Relaxed crystal structures

La3Ru2Cu (Pnma), relaxed in r2SCAN:
{"group": "Pnma", "cell": {"a": 11.136, "b": 4.449, "c": 11.191}, "sites": [["La", "4c", 0.0621, 0.25, 0.1133], ["La", "4c", 0.1937, 0.25, 0.7947], ["La", "4c", 0.3839, 0.25, 0.0556], ["Ru", "4c", 0.3131, 0.25, 0.5314], ["Ru", "4c", 0.4664, 0.25, 0.7829], ["Cu", "4c", 0.1432, 0.25, 0.3718]]}

Pr3Ru2Cu (Pnma), no spin, relaxed in r2SCAN:
{"group": "Pnma", "cell": {"a": 11.446, "b": 4.335, "c": 11.159}, "sites": [["Pr", "4c", 0.056, 0.25, 0.1184], ["Pr", "4c", 0.2046, 0.25, 0.8076], ["Pr", "4c", 0.3839, 0.25, 0.0651], ["Ru", "4c", 0.3051, 0.25, 0.5246], ["Ru", "4c", 0.4668, 0.25, 0.7978], ["Cu", "4c", 0.1351, 0.25, 0.3757]]}

La2CoRu (Amm2), relaxed in r2SCAN:
{"group": "Amm2", "cell": {"a": 4.085, "b": 4.175, "c": 11.631}, "sites": [["La", "2a", 0, 0, 0.138], ["La", "2b", 0.5, 0, 0.8606], ["Ru", "2a", 0, 0, 0.4422], ["Co", "2b", 0.5, 0, 0.55]]}

LaTh2Sc (P4/mmm), relaxed in r2SCAN:
{"group": "P4/mmm", "cell": {"a": 5.016, "c": 5.006}, "sites": [["La", "1a", 0, 0, 0], ["Sc", "1c", 0.5, 0.5, 0], ["Th", "2e", 0, 0.5, 0.5]]}

La2Ru3Os (R-3m), relaxed in r2SCAN:
{"group": "R-3m", "cell": {"a": 5.746, "c": 11.985}, "sites": [["La", "6c", 0, 0, 0.3714], ["Ru", "9d", 0.5, 0, 0.5], ["Os", "3a", 0, 0, 0]]}

La2RuOs3 (R-3m), relaxed in r2SCAN:
{"group": "R-3m", "cell": {"a": 5.285, "c": 14.297}, "sites": [["La", "6c", 0, 0, 0.3754], ["Os", "9d", 0.5, 0, 0.5], ["Ru", "3a", 0, 0, 0]]}

La2Ru3Al (R-3m), relaxed in revTPSS:
{"group": "R-3m", "cell": {"a": 5.579, "c": 12.459}, "sites": [["La", "6c", 0, 0, 0.3733], ["Ru", "9d", 0.5, 0, 0.5], ["Al", "3a", 0, 0, 0]]}

La3ThRu6Os2 (R-3m), relaxed in r2SCAN:
{"group": "R-3m", "cell": {"a": 11.442, "c": 12.051}, "sites": [["Th", "6c", 0, 0, 0.3687], ["La", "18h", 0.5015, 0.4985, 0.3721], ["Ru", "18g", 0.2467, 0, 0.5], ["Ru", "18h", 0.2504, 0.7496, 0.4966], ["Os", "3a", 0, 0, 0], ["Os", "9e", 0.5, 0, 0]]}

La6Th2Ru13Os3 (R-3m), relaxed in r2SCAN:
{"group": "R-3m", "cell": {"a": 11.406, "c": 12.112}, "sites": [["Th", "6c", 0, 0, 0.3695], ["La", "18h", 0.5024, 0.4976, 0.3721], ["Ru", "18g", 0.2468, 0, 0.5], ["Ru", "18h", 0.2509, 0.7491, 0.4935], ["Ru", "3a", 0, 0, 0], ["Os", "9e", 0.5, 0, 0]]}

La3YRu6Os2 (R-3m), relaxed in r2SCAN:
{"group": "R-3m", "cell": {"a": 11.327, "c": 12.136}, "sites": [["Y", "6c", 0, 0, 0.3704], ["La", "18h", 0.4995, 0.5005, 0.3731], ["Ru", "18g", 0.2422, 0, 0.5], ["Ru", "18h", 0.2504, 0.7496, 0.4981], ["Os", "3a", 0, 0, 0], ["Os", "9e", 0.5, 0, 0]]}
